Relaxed surfaces of Tl2Cu2SiS4 (Ibam)

Miller indices refer to the conventional cell with roughly a = 5.3 Å, b = 10.8 Å, c = 13.2 Å. A slab's termination, or an adsorbate's site, needn't be the most stable one. Unless it was free, the lattice is the bulk crystal's, which may come from another functional.

A (001) slab (8 Cu, 16 S, 4 Si and 8 Tl atoms), relaxed in r2SCAN+rVV10:
36
Lattice="5.2866 0 0 0 10.7935 0 0 0 27.4407" pbc="T T F"
Tl 1.591 1.292 7.619
Tl 1.052 6.689 7.619
S 4.187 1.328 9.165
S 1.505 4.158 9.151
S 3.743 6.724 9.165
S 1.138 9.555 9.151
Si 2.672 5.384 10.443
Si 5.258 10.781 10.443
Cu 2.664 2.398 10.513
Cu 0.039 3.027 10.476
Cu 5.266 7.795 10.513
Cu 2.604 8.423 10.476
S 1.142 1.234 11.742
S 1.502 6.631 11.742
S 3.808 4.158 11.762
S 4.122 9.555 11.762
Tl 3.906 1.34 13.738
Tl 1.262 4.057 13.703
Tl 4.024 6.737 13.738
Tl 1.381 9.453 13.703
S 1.164 1.239 15.679
S 3.785 4.162 15.698
S 1.479 6.636 15.679
S 4.145 9.559 15.698
Cu 0.021 2.999 16.928
Cu 2.622 8.395 16.928
Si 0.029 0.013 16.998
Cu 2.682 2.37 16.965
Si 2.615 5.41 16.998
Cu 5.248 7.767 16.965
S 4.149 1.239 18.29
S 1.544 4.069 18.276
S 3.781 6.635 18.29
S 1.099 9.466 18.276
Tl 4.235 4.105 19.822
Tl 3.695 9.501 19.822

A (110) slab (12 Cu, 24 S, 6 Si and 12 Tl atoms), relaxed in r2SCAN+rVV10:
54
Lattice="8.8672 0 0 -0.7221 8.8377 0 0 0 27.5616" pbc="T T F"
Tl 7.708 8.364 7.09
S 5.132 2.641 7.343
S 2.214 5.33 7.343
Tl 5.171 5.611 8.173
Cu 4.298 0.748 8.256
S 8.528 2.315 8.327
Cu 0.395 4.345 8.256
S 1.613 8.688 8.327
Si 6.479 2.213 8.909
Si 1.678 6.638 8.909
S 6.278 0.116 9.394
S -0.396 6.267 9.394
Tl 2.835 3.077 9.547
S 6.014 3.544 10.53
S 3.043 6.283 10.53
Cu 8.196 4.371 10.567
Cu 3.689 8.525 10.567
Tl 0.424 0.46 10.792
Tl 6.202 6.729 11.939
S 3.504 0.949 12.206
S 0.661 3.57 12.206
Cu 7.1 2.941 12.457
Cu 2.353 7.315 12.457
Tl 3.734 4.051 13.014
S 6.934 0.833 13.3
S 0.265 6.979 13.3
Si 4.874 0.517 13.781
Si 0.119 4.9 13.781
S 6.926 4.585 14.262
S 4.006 7.276 14.262
Tl 1.26 1.367 14.547
Cu 6.761 2.477 15.105
Cu 1.918 6.94 15.105
S 4.332 1.848 15.356
S 1.489 4.469 15.356
Tl 6.937 7.526 15.622
Tl 4.569 4.958 16.769
Cu 5.665 1.046 16.995
S 7.846 1.873 17.032
Cu 0.582 5.731 16.995
S 1.228 7.973 17.032
Tl 2.158 2.341 18.015
S 7.582 5.302 18.168
S 4.667 7.989 18.168
Si 7.381 3.205 18.652
Si 2.593 7.618 18.652
S 5.332 3.103 19.235
S 2.658 5.567 19.235
Cu 4.598 1.073 19.306
Cu 0.695 4.67 19.306
Tl 7.967 8.644 19.389
S 2.779 0.088 20.218
S -0.139 2.777 20.218
Tl 5.43 5.892 20.472

A (112) slab (12 Cu, 24 S, 6 Si and 12 Tl atoms), relaxed in r2SCAN+rVV10:
54
Lattice="8.8672 0 0 3.8739 10.9323 0 0 0 26.1565" pbc="T T F"
S 2.929 0.512 7.196
Tl 5.022 2.485 7.831
S 2.021 4.372 7.856
Cu 2.082 2.266 8.313
S 7.495 5.109 8.661
S 10.005 7.494 8.79
Tl 4.097 6.327 8.92
Cu 7.668 7.343 8.999
Si 9.543 5.424 9.127
Si 6.985 10.838 9.195
S 6.248 8.87 9.576
Tl 12.175 9.981 9.621
S 5.152 0.138 9.807
S 1.772 1.12 10.401
Cu 9.202 8.788 10.425
Tl 7.586 2.618 10.509
Cu 2.497 3.255 10.57
S 4.643 3.851 11
S 9.742 4.819 11.197
Tl 6.85 6.186 11.689
S 3.666 7.543 11.944
Cu 2.92 5.39 12.03
Cu 9.323 10.874 12.054
Tl 5.967 9.755 12.592
S 11.72 10.738 12.644
S 9.114 8.485 12.664
Si 4.835 3.275 13.05
Si 11.189 8.726 13.106
S 4.305 1.264 13.512
S 6.911 3.517 13.492
Tl 1.19 2.246 13.565
Cu 6.702 1.128 14.103
Cu 4.237 6.612 14.127
S 3.491 4.458 14.213
Tl 9.175 5.816 14.467
S 6.282 7.183 14.959
S 11.382 8.151 15.157
Cu 4.66 8.747 15.586
Tl 8.439 9.383 15.648
Cu 6.823 3.214 15.732
S 5.386 10.882 15.756
S 6.999 0.932 16.35
Tl 3.849 2.021 16.536
S 9.777 3.132 16.581
Si 9.04 1.164 16.961
Si 6.482 6.578 17.03
Cu 8.357 4.659 17.158
Tl 3.061 5.675 17.237
S 6.02 4.507 17.366
S 8.529 6.893 17.496
Cu 5.076 9.735 17.844
S 5.137 7.629 18.3
Tl 11.003 9.516 18.326
S 0.355 0.558 18.961

A (101) slab (12 Cu, 24 S, 6 Si and 12 Tl atoms), relaxed in r2SCAN+rVV10:
54
Lattice="8.8672 0 0 -2.298 8.5642 0 0 0 29.7487" pbc="T T F"
S 0.438 8.125 7.12
S 0.718 4.664 8.055
Tl 3.688 5.565 8.5
Tl 0.624 1.127 8.572
Si 0.183 6.646 8.59
Cu 3.553 0.605 8.93
S 6.977 6.597 9.204
Cu -1.1 4.372 9.368
S 3.615 2.681 9.518
S 1.537 7.195 10.223
S 6.992 2.772 10.599
Si 4.945 3.012 11.148
Tl 4.644 8.306 11.103
Tl 1.333 4.107 11.182
Cu 6.689 5.721 11.242
Cu 3.121 0.396 11.418
S 4.482 5.018 11.717
S 0.987 0.801 12.069
S 4.719 1.558 12.7
S -0.917 5.944 13.1
Tl 2.157 6.765 13.538
Cu 2.655 1.757 13.655
Tl 7.682 2.598 13.682
Cu 5.569 5.547 13.663
Si -1.463 7.934 13.651
S 5.342 7.933 14.211
S 1.939 3.722 14.551
S -0.097 8.469 15.198
S 5.367 4.258 15.538
Tl 5.324 1.029 16.067
Cu 1.484 1.869 16.093
Si 3.305 4.256 16.098
Cu 5.14 6.643 16.086
Tl -0.316 5.425 16.21
S 2.758 6.247 16.649
S 8.288 2.069 17.048
S 3.153 2.826 17.679
S 6.226 7.173 18.031
Cu 1.018 3.23 18.331
Cu 4.019 6.47 18.506
Si 8.062 0.614 18.601
Tl 6.065 3.884 18.646
Tl 0.508 8.083 18.567
S 6.015 0.855 19.15
S 0.304 4.996 19.526
S 0.524 0.945 20.231
Cu 2.941 7.819 20.38
S 3.731 5.594 20.545
Cu 0.587 3.021 20.818
Tl 3.515 2.5 21.177
Si 1.658 5.545 21.159
Tl 7.02 6.625 21.248
S 1.123 7.527 21.694
S 1.404 4.065 22.629

A (011) slab (8 Cu, 16 S, 4 Si and 8 Tl atoms), relaxed in r2SCAN+rVV10:
36
Lattice="5.2866 0 0 2.6433 8.464 0 0 0 30.5749" pbc="T T F"
S 4.285 7.342 7.134
Cu 0.049 0.013 7.958
Tl 3.738 4.595 8.043
S 3.739 0.975 8.971
Si 5.305 7.602 8.968
S 6.418 5.761 9.216
Tl 1.205 2.513 10.169
S 4.143 7.733 10.791
Cu 2.651 6.009 10.908
S 3.793 3.913 11.424
Cu 5.301 5.647 11.361
Tl 4.012 0.667 12.108
S 6.782 5.885 13.093
Si 2.65 4.093 13.22
S 1.499 2.3 13.337
Tl 4.024 7.467 14.243
Cu 5.289 2.547 15.042
S 3.797 4.286 15.005
Cu 2.64 2.199 15.533
S 4.132 0.46 15.57
Tl 6.549 5.743 16.332
S 1.144 2.446 17.238
Si 5.28 0.653 17.355
S 3.791 7.325 17.482
Tl 3.918 4.078 18.467
S 4.137 0.833 19.151
Cu 5.272 7.563 19.214
Cu 2.635 7.201 19.667
S 6.431 5.477 19.784
Tl 1.439 2.233 20.406
S 4.156 7.448 21.359
S 4.191 3.771 21.604
Si 5.268 5.608 21.607
Tl 4.192 0.151 22.532
Cu 2.594 4.733 22.616
S 6.288 5.868 23.441

A (001) slab (12 Cu, 24 S, 6 Si and 12 Tl atoms), relaxed in r2SCAN+rVV10 with the first 22 atoms held:
54
Lattice="5.2866 0 0 0 10.7935 0 0 0 33.961" pbc="T T F"
Tl 3.9 1.337 13.72
Tl 1.257 4.06 13.72
Tl 4.03 6.734 13.72
Tl 1.386 9.457 13.72
S 1.148 1.251 15.686
S 3.791 4.146 15.686
S 1.495 6.648 15.686
S 4.138 9.542 15.686
Si 0 0 16.98
Cu 2.643 2.403 16.98
Cu 0 2.994 16.98
Si 2.643 5.397 16.98
Cu 0 7.8 16.98
Cu 2.643 8.39 16.98
S 4.138 1.251 18.275
S 1.495 4.146 18.275
S 3.791 6.648 18.275
S 1.148 9.542 18.275
Tl 1.386 1.337 20.241
Tl 4.03 4.06 20.241
Tl 1.257 6.734 20.241
Tl 3.9 9.457 20.241
Tl 1.591 1.292 7.619
Tl 1.052 6.689 7.619
S 4.187 1.328 9.165
S 1.505 4.158 9.151
S 3.743 6.724 9.165
S 1.138 9.555 9.151
Si 2.672 5.384 10.443
Si 5.258 10.781 10.443
Cu 2.664 2.398 10.513
Cu 0.039 3.027 10.476
Cu 5.266 7.795 10.513
Cu 2.604 8.423 10.476
S 1.142 1.234 11.742
S 1.502 6.631 11.742
S 3.808 4.158 11.762
S 4.122 9.555 11.762
S 4.122 1.239 22.199
S 1.502 4.162 22.219
S 3.808 6.636 22.199
S 1.142 9.559 22.219
Cu 5.266 2.999 23.448
Cu 2.664 8.395 23.448
Si 5.258 0.013 23.518
Cu 2.604 2.37 23.485
Si 2.672 5.41 23.518
Cu 0.039 7.767 23.485
S 1.138 1.239 24.81
S 3.743 4.069 24.796
S 1.505 6.635 24.81
S 4.187 9.466 24.796
Tl 1.052 4.105 26.342
Tl 1.591 9.501 26.342
